Relaxed structures: amorphous Al0.9B0.1N1 on GaN

The learned potential PET-MAD made the insulator by melting and quenching. DFT then relaxed each cell, the stacks only partly.

A periodic stack with two interfaces, and hydrogen caps where the channel is cut (Al70B8Ga120H18N204), relaxed in r2SCAN:
420
Lattice="9.5674 5.5237 0 -9.5674 5.5237 0 0 0 47.8991" pbc="T T T"
Ga -6.416 5.499 0.021
Ga -3.21 5.5 0.019
Ga 4.748 8.236 0.002
Ga -1.617 8.263 0.002
N -0.043 1.817 0.632
N 3.154 1.821 0.646
N -4.812 4.569 0.643
N -1.617 4.576 0.647
N 1.569 4.576 0.616
N 4.753 4.577 0.632
N 7.948 4.589 0.624
N -0.015 7.337 0.624
N 3.15 7.335 0.64
N 6.344 7.328 0.642
N -3.225 7.353 0.641
N 1.558 10.099 0.641
Ga -0.006 1.838 2.582
Ga 3.186 1.842 2.592
Ga -4.787 4.598 2.594
Ga -1.594 4.599 2.592
Ga 1.592 4.601 2.577
Ga 4.781 4.601 2.583
Ga 7.97 4.606 2.579
Ga -3.195 7.366 2.591
Ga 0.001 7.361 2.582
Ga 3.183 7.362 2.589
Ga 6.376 7.36 2.587
Ga 1.587 10.123 2.589
N 0 0 3.237
N -4.784 2.762 3.237
N -1.595 2.762 3.237
N 1.595 2.762 3.237
N 4.784 2.762 3.237
N -6.378 5.524 3.237
N -3.189 5.524 3.237
N 0 5.524 3.237
N 3.189 5.524 3.237
N 6.378 5.524 3.237
N -1.595 8.286 3.237
N 1.595 8.286 3.237
Ga 0 0 5.194
Ga -4.784 2.762 5.194
Ga -1.595 2.762 5.194
Ga 1.595 2.762 5.194
Ga 4.784 2.762 5.194
Ga -6.378 5.524 5.194
Ga -3.189 5.524 5.194
Ga 0 5.524 5.194
Ga 3.189 5.524 5.194
Ga 6.378 5.524 5.194
Ga -1.595 8.286 5.194
Ga 1.595 8.286 5.194
N -3.189 1.841 5.835
N 0 1.841 5.835
N 3.189 1.841 5.835
N -7.973 4.603 5.835
N -4.784 4.603 5.835
N -1.595 4.603 5.835
N 1.595 4.603 5.835
N 4.784 4.603 5.835
N 7.973 4.603 5.835
N -3.189 7.365 5.835
N 0 7.365 5.835
N 3.189 7.365 5.835
Ga -3.189 1.841 7.792
Ga 0 1.841 7.792
Ga 3.189 1.841 7.792
Ga -7.973 4.603 7.792
Ga -4.784 4.603 7.792
Ga -1.595 4.603 7.792
Ga 1.595 4.603 7.792
Ga 4.784 4.603 7.792
Ga 7.973 4.603 7.792
Ga -3.189 7.365 7.792
Ga 0 7.365 7.792
Ga 3.189 7.365 7.792
N 0 0 8.432
N -4.784 2.762 8.432
N -1.595 2.762 8.432
N 1.595 2.762 8.432
N 4.784 2.762 8.432
N -6.378 5.524 8.432
N -3.189 5.524 8.432
N 0 5.524 8.432
N 3.189 5.524 8.432
N 6.378 5.524 8.432
N -1.595 8.286 8.432
N 1.595 8.286 8.432
Ga 0 0 10.389
Ga -4.784 2.762 10.389
Ga -1.595 2.762 10.389
Ga 1.595 2.762 10.389
Ga 4.784 2.762 10.389
Ga -6.378 5.524 10.389
Ga -3.189 5.524 10.389
Ga 0 5.524 10.389
Ga 3.189 5.524 10.389
Ga 6.378 5.524 10.389
Ga -1.595 8.286 10.389
Ga 1.595 8.286 10.389
N -3.189 1.841 11.029
N 0 1.841 11.029
N 3.189 1.841 11.029
N -7.973 4.603 11.029
N -4.784 4.603 11.029
N -1.595 4.603 11.029
N 1.595 4.603 11.029
N 4.784 4.603 11.029
N 7.973 4.603 11.029
N -3.189 7.365 11.029
N 0 7.365 11.029
N 3.189 7.365 11.029
H -3.189 1.841 12.049
H 0 1.841 12.049
H 3.189 1.841 12.049
H -7.973 4.603 12.049
H -1.595 4.603 12.049
H 4.784 4.603 12.049
H -3.189 7.365 12.049
H 0 7.365 12.049
H 3.189 7.365 12.049
H -3.189 1.841 16.009
H 0 1.841 16.009
H 3.189 1.841 16.009
H -7.973 4.603 16.009
H -1.595 4.603 16.009
H 4.784 4.603 16.009
H -3.189 7.365 16.009
H 0 7.365 16.009
H 3.189 7.365 16.009
N -3.189 1.841 17.029
N 0 1.841 17.029
N 3.189 1.841 17.029
N -7.973 4.603 17.029
N -4.784 4.603 17.029
N -1.595 4.603 17.029
N 1.595 4.603 17.029
N 4.784 4.603 17.029
N 7.973 4.603 17.029
N -3.189 7.365 17.029
N 0 7.365 17.029
N 3.189 7.365 17.029
Ga 0 0 17.669
Ga -4.784 2.762 17.669
Ga -1.595 2.762 17.669
Ga 1.595 2.762 17.669
Ga 4.784 2.762 17.669
Ga -6.378 5.524 17.669
Ga -3.189 5.524 17.669
Ga 0 5.524 17.669
Ga 3.189 5.524 17.669
Ga 6.378 5.524 17.669
Ga -1.595 8.286 17.669
Ga 1.595 8.286 17.669
N 0 0 19.626
N -4.784 2.762 19.626
N -1.595 2.762 19.626
N 1.595 2.762 19.626
N 4.784 2.762 19.626
N -6.378 5.524 19.626
N -3.189 5.524 19.626
N 0 5.524 19.626
N 3.189 5.524 19.626
N 6.378 5.524 19.626
N -1.595 8.286 19.626
N 1.595 8.286 19.626
Ga -3.189 1.841 20.266
Ga 0 1.841 20.266
Ga 3.189 1.841 20.266
Ga -7.973 4.603 20.266
Ga -4.784 4.603 20.266
Ga -1.595 4.603 20.266
Ga 1.595 4.603 20.266
Ga 4.784 4.603 20.266
Ga 7.973 4.603 20.266
Ga -3.189 7.365 20.266
Ga 0 7.365 20.266
Ga 3.189 7.365 20.266
N -3.189 1.841 22.223
N 0 1.841 22.223
N 3.189 1.841 22.223
N -7.973 4.603 22.223
N -4.784 4.603 22.223
N -1.595 4.603 22.223
N 1.595 4.603 22.223
N 4.784 4.603 22.223
N 7.973 4.603 22.223
N -3.189 7.365 22.223
N 0 7.365 22.223
N 3.189 7.365 22.223
Ga 0 0 22.863
Ga -4.784 2.762 22.863
Ga -1.595 2.762 22.863
Ga 1.595 2.762 22.863
Ga 4.784 2.762 22.863
Ga -6.378 5.524 22.863
Ga -3.189 5.524 22.863
Ga 0 5.524 22.863
Ga 3.189 5.524 22.863
Ga 6.378 5.524 22.863
Ga -1.595 8.286 22.863
Ga 1.595 8.286 22.863
N 0 0 24.82
N -4.784 2.762 24.82
N -1.595 2.762 24.82
N 1.595 2.762 24.82
N 4.784 2.762 24.82
N -6.378 5.524 24.82
N -3.189 5.524 24.82
N 0 5.524 24.82
N 3.189 5.524 24.82
N 6.378 5.524 24.82
N -1.595 8.286 24.82
N 1.595 8.286 24.82
Ga 7.971 4.61 25.44
Ga 0.003 1.843 25.477
Ga 3.194 1.846 25.462
Ga -7.975 4.609 25.477
Ga -4.782 4.601 25.476
Ga -1.592 4.605 25.464
Ga 1.606 4.61 25.47
Ga 4.789 4.612 25.486
Ga -3.186 7.374 25.468
Ga 0.002 7.371 25.467
Ga 3.199 7.363 25.473
Ga 6.379 7.363 25.479
N -3.163 1.844 27.437
N 0.024 1.862 27.436
N 3.22 1.872 27.405
N -7.964 4.633 27.437
N -4.758 4.613 27.439
N -1.569 4.631 27.416
N 1.653 4.642 27.421
N 4.825 4.644 27.449
N 7.982 4.639 27.357
N -3.158 7.415 27.422
N 0.032 7.4 27.42
N 3.247 7.375 27.425
Ga 0.048 5.547 28.043
Ga -3.163 5.574 28.047
Ga -1.553 8.369 28.05
Ga -4.737 2.766 28.115
Ga -1.583 2.786 28.068
Ga 1.631 2.8 28.062
Ga 4.8 2.802 28.076
Ga 6.446 5.529 28.12
Ga 9.531 5.528 28.079
Ga -6.355 5.564 28.064
Ga 3.245 5.555 28.135
Ga 1.664 8.296 28.052
N -1.579 2.819 30.017
N 1.633 2.822 30
N 4.813 2.831 30.029
N 9.385 5.46 30.037
N -6.366 5.582 30.012
N -3.142 5.648 30
N 0.075 5.582 29.982
N 1.727 8.292 29.988
N -1.516 8.547 30.001
N -4.67 2.763 30.103
N 6.612 5.455 30.104
N 3.315 5.57 30.142
Al 0.022 1.874 30.539
Al -1.538 4.692 30.519
Al -3.103 7.533 30.516
Al 0.087 7.46 30.496
Al 1.554 10.145 30.491
Al 3.199 1.917 30.646
Al -4.743 4.665 30.573
B -1.553 10.139 30.579
Al -3.062 1.803 30.707
Al 4.928 4.637 30.698
Al 1.666 4.658 30.673
Al 3.311 7.415 30.759
N 0.115 1.963 32.346
N 0.117 7.383 32.325
N -1.672 10.037 32.297
N 1.505 10.132 32.279
N -1.57 4.759 32.386
N -3.065 7.754 32.406
N 3.237 1.962 32.541
N -4.69 4.671 32.466
N 1.702 4.727 32.617
B -3.043 9.288 32.569
N -3.003 1.87 32.736
N 5.181 4.563 32.663
N 3.339 7.452 32.795
Al -3.067 3.773 32.864
Al -4.684 6.599 32.969
Al -1.468 6.614 32.971
Al -1.241 0.839 33.083
Al 0.008 3.737 33.072
Al -6.489 3.953 33.132
Al 1.649 6.602 33.089
Al 0.089 9.141 33.054
Al -7.981 6.333 33.19
Al 3.323 3.765 33.28
Al 5.085 6.466 33.629
N -0.013 0.544 34.516
N -6.882 5.223 34.46
N -4.328 6.499 34.707
N -1.226 6.651 34.746
N 0.759 8.709 34.746
N -0.474 3.616 34.801
N 3.46 3.902 35.154
Al 1.112 10.363 35.409
Al -0.273 2.046 35.611
Al -5.508 5.406 35.557
Al -2.793 6.901 35.62
Al -5.097 7.949 35.612
Al -0.81 5.091 35.769
Al 0.05 7.479 35.82
N 5.258 6.476 35.858
N -3.522 8.641 36.18
N 1.005 5.802 36.312
Al 2.029 4.113 36.392
Al 4.766 4.731 36.578
N 1.361 2.315 36.704
N -2.336 5.481 36.761
N -5.159 4.254 36.889
B -7.277 6.75 36.918
N -5.865 6.852 36.881
N -1.304 1.604 37.093
Al 4.739 7.981 37.1
N -8.005 5.396 37.242
Al 6.67 6.318 37.346
N -0.771 8.155 37.494
Al -2.644 8.579 37.781
Al 0.299 1.18 37.864
N 3.187 4.774 37.868
Al 2.053 6.325 37.902
Al -6.722 4.133 38.027
Al -4.735 5.833 37.978
B -2.358 5.531 38.161
N 6.301 4.744 38.327
N 3.179 7.804 38.27
B -0.104 7.429 38.408
N -3.579 2.137 38.512
N -3.252 6.793 38.642
Al -1.756 2.735 38.755
N -1.778 4.581 39.076
N 0.628 6.561 39.114
N -5.913 5.231 39.378
N -0.039 1.803 39.497
Al 3.673 4.538 39.645
Al 4.556 7.592 39.736
Al -0.544 5.482 40.13
Al 6.399 5.182 40.174
Al -6.357 6.737 40.535
Al -3.264 7.085 40.452
Al 1.082 2.759 40.587
B -5.122 4.816 40.559
N 4.563 5.888 40.647
Al -0.211 0.246 40.676
N 3.026 3.108 40.682
B -1.435 8.471 40.932
N -2.914 8.912 40.941
N 7.602 6.219 41.044
N -0.285 9.334 40.974
N -5.012 3.478 41.138
N -1.498 6.915 41.06
N 0.297 4.275 41.188
N -4.691 6.101 41.23
N -8.017 6.4 41.414
Al 4.658 6.228 42.585
Al 3.088 3.462 42.711
Al -3.432 3.566 42.842
B -7.576 6.1 42.769
Al 7.776 6.431 42.833
Al -3.174 9.133 42.835
Al 3.355 9.08 42.774
Al 0.021 9.238 42.798
Al -0.157 3.705 42.864
Al -1.63 6.462 42.87
Al 1.499 6.268 43.014
Al -4.751 6.296 43.063
N 4.694 4.424 43.319
N -7.833 4.663 43.337
N 3.099 7.24 43.29
N -0.346 1.944 43.438
N -1.804 4.606 43.37
N -6.511 7.088 43.414
N 6.12 7.269 43.39
N 1.618 4.471 43.516
N -3.228 7.328 43.528
N 0.014 7.326 43.465
N -1.621 10.061 43.507
N -4.833 4.519 43.64
Al -0.106 1.809 45.245
Al -1.702 4.549 45.313
Al 4.718 4.53 45.264
Al 3.152 7.304 45.295
Al 6.275 7.296 45.303
Al 1.591 10.119 45.303
Al 1.565 4.508 45.382
Al -6.478 7.274 45.351
Al -3.228 7.332 45.406
Al -0.038 7.33 45.366
Al -1.626 10.08 45.353
Al -4.833 4.539 45.478
N -1.709 2.721 45.923
N 1.523 2.683 45.926
N -0.058 5.461 45.894
N 3.153 5.479 45.903
N 6.309 5.457 45.896
N -4.869 8.228 45.903
N 1.573 8.259 45.881
N -0.021 11.008 45.894
N -6.425 5.475 45.98
N -3.241 5.492 45.98
N -1.626 8.238 45.958
N 4.708 8.21 45.95
Ga -1.645 2.734 47.866
Ga 1.548 2.72 47.877
Ga 4.736 2.738 47.873
Ga -0.036 5.488 47.867
Ga 3.167 5.499 47.867
Ga 6.34 5.492 47.859
Ga 1.575 8.268 47.862
Ga -0.023 11.03 47.853

A periodic stack with two interfaces, and hydrogen caps where the channel is cut (Al70B8Ga120H18N204), relaxed in r2SCAN:
420
Lattice="9.5674 5.5237 0 -9.5674 5.5237 0 0 0 48.1297" pbc="T T T"
Ga -0.023 0.044 0.003
Ga 3.156 5.569 0.002
Ga 6.369 5.567 0.001
Ga 1.575 8.318 0.004
Ga -1.627 8.3 0.054
N -3.22 1.883 0.632
N -0.04 1.886 0.632
N 3.166 1.878 0.626
N -7.993 4.639 0.64
N -4.799 4.639 0.625
N -1.635 4.636 0.625
N 1.569 4.634 0.645
N 4.764 4.634 0.623
N -3.234 7.383 0.638
N -0.014 7.377 0.648
N 3.174 7.407 0.645
N 7.955 4.632 0.657
Ga -3.192 1.85 2.583
Ga -0.006 1.85 2.583
Ga 3.188 1.847 2.578
Ga -7.974 4.609 2.589
Ga -4.784 4.608 2.578
Ga -1.602 4.607 2.58
Ga 1.591 4.606 2.59
Ga 4.782 4.604 2.581
Ga 7.972 4.609 2.601
Ga -3.2 7.363 2.588
Ga 0.002 7.364 2.596
Ga 3.19 7.372 2.591
N 0 0 3.237
N -4.784 2.762 3.237
N -1.595 2.762 3.237
N 1.595 2.762 3.237
N 4.784 2.762 3.237
N -6.378 5.524 3.237
N -3.189 5.524 3.237
N 0 5.524 3.237
N 3.189 5.524 3.237
N 6.378 5.524 3.237
N -1.595 8.286 3.237
N 1.595 8.286 3.237
Ga 0 0 5.194
Ga -4.784 2.762 5.194
Ga -1.595 2.762 5.194
Ga 1.595 2.762 5.194
Ga 4.784 2.762 5.194
Ga -6.378 5.524 5.194
Ga -3.189 5.524 5.194
Ga 0 5.524 5.194
Ga 3.189 5.524 5.194
Ga 6.378 5.524 5.194
Ga -1.595 8.286 5.194
Ga 1.595 8.286 5.194
N -3.189 1.841 5.835
N 0 1.841 5.835
N 3.189 1.841 5.835
N -7.973 4.603 5.835
N -4.784 4.603 5.835
N -1.595 4.603 5.835
N 1.595 4.603 5.835
N 4.784 4.603 5.835
N 7.973 4.603 5.835
N -3.189 7.365 5.835
N 0 7.365 5.835
N 3.189 7.365 5.835
Ga -3.189 1.841 7.791
Ga 0 1.841 7.791
Ga 3.189 1.841 7.791
Ga -7.973 4.603 7.791
Ga -4.784 4.603 7.791
Ga -1.595 4.603 7.791
Ga 1.595 4.603 7.791
Ga 4.784 4.603 7.791
Ga 7.973 4.603 7.791
Ga -3.189 7.365 7.791
Ga 0 7.365 7.791
Ga 3.189 7.365 7.791
N 0 0 8.432
N -4.784 2.762 8.432
N -1.595 2.762 8.432
N 1.595 2.762 8.432
N 4.784 2.762 8.432
N -6.378 5.524 8.432
N -3.189 5.524 8.432
N 0 5.524 8.432
N 3.189 5.524 8.432
N 6.378 5.524 8.432
N -1.595 8.286 8.432
N 1.595 8.286 8.432
Ga 0 0 10.389
Ga -4.784 2.762 10.389
Ga -1.595 2.762 10.389
Ga 1.595 2.762 10.389
Ga 4.784 2.762 10.389
Ga -6.378 5.524 10.389
Ga -3.189 5.524 10.389
Ga 0 5.524 10.389
Ga 3.189 5.524 10.389
Ga 6.378 5.524 10.389
Ga -1.595 8.286 10.389
Ga 1.595 8.286 10.389
N -3.189 1.841 11.029
N 0 1.841 11.029
N 3.189 1.841 11.029
N -7.973 4.603 11.029
N -4.784 4.603 11.029
N -1.595 4.603 11.029
N 1.595 4.603 11.029
N 4.784 4.603 11.029
N 7.973 4.603 11.029
N -3.189 7.365 11.029
N 0 7.365 11.029
N 3.189 7.365 11.029
H -3.189 1.841 12.049
H 0 1.841 12.049
H 3.189 1.841 12.049
H -7.973 4.603 12.049
H -1.595 4.603 12.049
H 4.784 4.603 12.049
H -3.189 7.365 12.049
H 0 7.365 12.049
H 3.189 7.365 12.049
H -3.189 1.841 16.009
H 0 1.841 16.009
H 3.189 1.841 16.009
H -7.973 4.603 16.009
H -1.595 4.603 16.009
H 4.784 4.603 16.009
H -3.189 7.365 16.009
H 0 7.365 16.009
H 3.189 7.365 16.009
N -3.189 1.841 17.029
N 0 1.841 17.029
N 3.189 1.841 17.029
N -7.973 4.603 17.029
N -4.784 4.603 17.029
N -1.595 4.603 17.029
N 1.595 4.603 17.029
N 4.784 4.603 17.029
N 7.973 4.603 17.029
N -3.189 7.365 17.029
N 0 7.365 17.029
N 3.189 7.365 17.029
Ga 0 0 17.669
Ga -4.784 2.762 17.669
Ga -1.595 2.762 17.669
Ga 1.595 2.762 17.669
Ga 4.784 2.762 17.669
Ga -6.378 5.524 17.669
Ga -3.189 5.524 17.669
Ga 0 5.524 17.669
Ga 3.189 5.524 17.669
Ga 6.378 5.524 17.669
Ga -1.595 8.286 17.669
Ga 1.595 8.286 17.669
N 0 0 19.626
N -4.784 2.762 19.626
N -1.595 2.762 19.626
N 1.595 2.762 19.626
N 4.784 2.762 19.626
N -6.378 5.524 19.626
N -3.189 5.524 19.626
N 0 5.524 19.626
N 3.189 5.524 19.626
N 6.378 5.524 19.626
N -1.595 8.286 19.626
N 1.595 8.286 19.626
Ga -3.189 1.841 20.266
Ga 0 1.841 20.266
Ga 3.189 1.841 20.266
Ga -7.973 4.603 20.266
Ga -4.784 4.603 20.266
Ga -1.595 4.603 20.266
Ga 1.595 4.603 20.266
Ga 4.784 4.603 20.266
Ga 7.973 4.603 20.266
Ga -3.189 7.365 20.266
Ga 0 7.365 20.266
Ga 3.189 7.365 20.266
N -3.189 1.841 22.223
N 0 1.841 22.223
N 3.189 1.841 22.223
N -7.973 4.603 22.223
N -4.784 4.603 22.223
N -1.595 4.603 22.223
N 1.595 4.603 22.223
N 4.784 4.603 22.223
N 7.973 4.603 22.223
N -3.189 7.365 22.223
N 0 7.365 22.223
N 3.189 7.365 22.223
Ga 0 0 22.863
Ga -4.784 2.762 22.863
Ga -1.595 2.762 22.863
Ga 1.595 2.762 22.863
Ga 4.784 2.762 22.863
Ga -6.378 5.524 22.863
Ga -3.189 5.524 22.863
Ga 0 5.524 22.863
Ga 3.189 5.524 22.863
Ga 6.378 5.524 22.863
Ga -1.595 8.286 22.863
Ga 1.595 8.286 22.863
N 0 0 24.82
N -4.784 2.762 24.82
N -1.595 2.762 24.82
N 1.595 2.762 24.82
N 4.784 2.762 24.82
N -6.378 5.524 24.82
N -3.189 5.524 24.82
N 0 5.524 24.82
N 3.189 5.524 24.82
N 6.378 5.524 24.82
N -1.595 8.286 24.82
N 1.595 8.286 24.82
Ga -3.184 1.84 25.472
Ga -0.001 1.841 25.477
Ga 3.184 1.84 25.457
Ga -7.968 4.604 25.475
Ga -4.782 4.596 25.47
Ga -1.594 4.603 25.486
Ga 1.595 4.599 25.477
Ga 4.786 4.6 25.468
Ga -3.183 7.358 25.45
Ga 0.009 7.36 25.459
Ga 3.194 7.362 25.471
Ga -1.585 10.124 25.472
N 0.007 1.825 27.428
N -7.929 4.594 27.439
N -4.766 4.556 27.427
N 1.605 4.569 27.424
N 4.814 4.556 27.424
N -6.373 7.34 27.405
N -3.154 7.318 27.393
N 0.053 7.337 27.397
N 3.225 7.331 27.417
N 6.412 7.33 27.42
N -1.537 10.085 27.425
N -1.587 4.593 27.457
Ga -4.756 8.221 28.011
Ga -1.544 8.217 28.037
Ga -1.582 2.743 28.11
Ga 1.6 2.729 28.095
Ga -9.521 5.519 28.099
Ga -6.336 5.512 28.068
Ga -3.194 5.489 28.083
Ga 0.031 5.515 28.101
Ga 3.207 5.484 28.077
Ga 6.427 5.479 28.056
Ga 4.823 8.227 28.099
Ga 1.642 8.257 28.068
N 3.237 5.424 30.01
N 6.461 5.389 29.996
N 0.024 5.518 30.048
N -4.707 7.94 29.99
N -1.511 8.142 29.995
N 1.671 8.291 30.021
N 1.611 2.702 30.057
N -1.569 2.752 30.069
N -9.451 5.502 30.073
N -6.092 5.619 30.087
N -3.425 5.574 30.115
B -4.736 6.381 30.147
N 4.846 8.154 30.06
Al -3.102 9.024 30.499
Al 0.045 9.163 30.504
Al -6.24 3.648 30.639
Al 3.238 3.555 30.607
Al 0.05 3.701 30.642
Al 4.861 6.261 30.628
Al -1.641 6.305 30.735
Al 1.658 6.41 30.697
Al 8.044 6.401 30.677
Al -3.195 3.517 30.803
Al -7.814 6.443 30.791
N -2.875 9.138 32.344
N 3.364 3.515 32.375
N -0.201 9.272 32.442
N -1.445 1.029 32.54
N 0.139 3.876 32.516
N -1.72 5.73 32.51
N 4.927 6.059 32.49
N 1.786 6.699 32.531
B -1.574 9.131 32.537
N 3.199 9.053 32.453
N -3.082 3.229 32.706
N -7.847 6.41 32.721
Al 4.953 4.066 33.056
B -0.532 5.145 33.109
Al 3.576 7.217 33.069
Al 1.445 8.52 33.064
Al -1.258 2.807 33.183
Al 1.882 2.857 33.189
Al 0.029 0.125 33.266
Al -3.293 4.987 33.306
Al 6.381 6.76 33.366
Al -6.415 5.053 33.599
Al 1.832 5.611 34.119
N -4.738 5.699 34.163
N -0.057 5.57 34.449
N 1.865 9.487 34.639
N 5.173 3.304 34.706
N 3.121 6.783 34.836
N 1.944 3.81 34.867
N -1.056 2.759 34.98
N -0.183 10.927 35.042
N 6.317 6.217 35.191
Al -4.304 7.06 35.401
B -8.488 4.905 35.518
Al 0.152 3.937 35.551
Al -1.413 1.118 35.702
Al 3.585 3.589 35.702
Al -0.678 6.742 35.663
Al 6.046 4.442 35.894
Al 2.416 8.235 35.987
Al 4.541 6.596 36.089
N -2.455 6.604 36.227
N 0.737 7.321 36.723
N 4.436 4.886 36.836
N -7.823 5.186 36.768
N -5.653 7.659 36.831
N 4.013 8.148 36.99
N -2.422 9.06 37.114
B -2.347 7.655 37.326
N -0.085 4.496 37.425
N -1.247 0.929 37.547
Al -6.608 6.31 37.661
Al -1.863 5.177 37.822
Al -4.727 3.912 37.886
Al -9.141 5.719 37.917
Al 1.361 5.803 37.921
Al 4.076 3.629 38.214
Al 7.641 4.784 38.395
Al 0.057 8.035 38.372
Al 0.981 3.224 38.452
N -2.943 3.701 38.489
Al -2.395 1.906 38.576
N -1.948 6.971 38.607
N 2.336 4.396 38.711
N -5.252 5.479 38.658
N 1.437 1.498 38.756
N -0.145 9.747 38.969
N 1.412 7.084 39.29
N 6.544 5.904 39.432
N 5.15 3.239 39.715
Al -3.618 7.063 39.671
Al -3.243 3.795 40.455
Al 5.214 4.975 40.487
Al -5.481 5.056 40.458
Al 3.047 7.515 40.534
Al 1.375 1.397 40.65
Al 1.943 4.67 40.616
Al 0.85 9.912 40.641
B 0.867 7.005 40.682
N -5.102 3.197 40.922
N -3.654 5.65 40.995
Al 7.626 6.311 40.975
N -2.014 2.63 41.09
N 3.49 5.728 41.136
N -7.089 5.49 41.156
N 0.471 5.787 41.231
N -0.186 0.248 41.321
N 1.486 3.053 41.272
N 1.344 8.254 41.355
N 6.368 5.381 41.994
Al -1.694 2.843 42.913
Al -4.98 2.987 42.915
Al -3.275 5.73 42.873
Al -6.641 5.643 43.037
Al -0.013 5.58 42.99
Al 1.515 2.869 43.083
Al 3.179 5.651 43.05
B 5.794 6.071 43.136
Al 6.304 3.911 43.154
Al 9.461 5.558 43.174
Al 1.44 8.353 43.202
N -1.689 4.701 43.517
N -4.883 4.782 43.572
N 6.126 7.437 43.602
N 3.089 7.497 43.646
N -2.819 7.607 43.596
N 2.869 1.803 43.709
N -0.219 1.9 43.7
N 1.594 4.731 43.709
B -1.389 8.197 43.693
N 1.457 10.145 43.748
N 4.883 5.054 43.814
N -0.159 7.409 43.776
N -1.473 9.699 43.816
Al -3.275 1.903 45.533
Al 3.106 1.898 45.488
Al -4.854 4.696 45.485
Al -1.661 4.666 45.458
Al -0.082 1.92 45.558
Al -8.022 4.673 45.605
Al 1.563 4.663 45.577
Al 4.746 4.725 45.645
Al -3.216 7.446 45.559
Al 3.147 7.442 45.554
Al -0.042 7.38 45.692
Al -1.602 10.121 45.677
N -4.838 2.843 46.126
N -1.692 2.842 46.112
N 4.75 2.84 46.092
N -3.242 5.601 46.074
N -0.05 0.065 46.179
N 1.525 2.832 46.168
N -0.061 5.543 46.153
N -6.418 5.575 46.162
N 3.142 5.608 46.185
N 6.386 5.587 46.176
N 1.547 8.329 46.175
N -1.635 8.295 46.26
Ga -4.812 2.809 48.089
Ga -1.64 2.806 48.079
Ga 1.564 2.797 48.102
Ga 4.753 2.794 48.078
Ga -0.034 5.531 48.114
Ga -6.395 5.56 48.099
Ga -3.219 5.558 48.066
